Relaxed crystal structures

SrP (P-62m), relaxed in r2SCAN:
{"group": "P-62m", "cell": {"a": 8.077, "c": 6.051}, "sites": [["Sr", "3f", 0.3052, 0, 0], ["Sr", "3g", 0.6402, 0, 0.5], ["P", "2e", 0, 0, 0.3139], ["P", "4h", "1/3", "2/3", 0.1912]]}

NbP (I41md), relaxed in r2SCAN:
{"group": "I4_1md", "cell": {"a": 3.34, "c": 11.449}, "sites": [["Nb", "4a", 0, 0, 0], ["P", "4a", 0, 0, 0.4171]]}
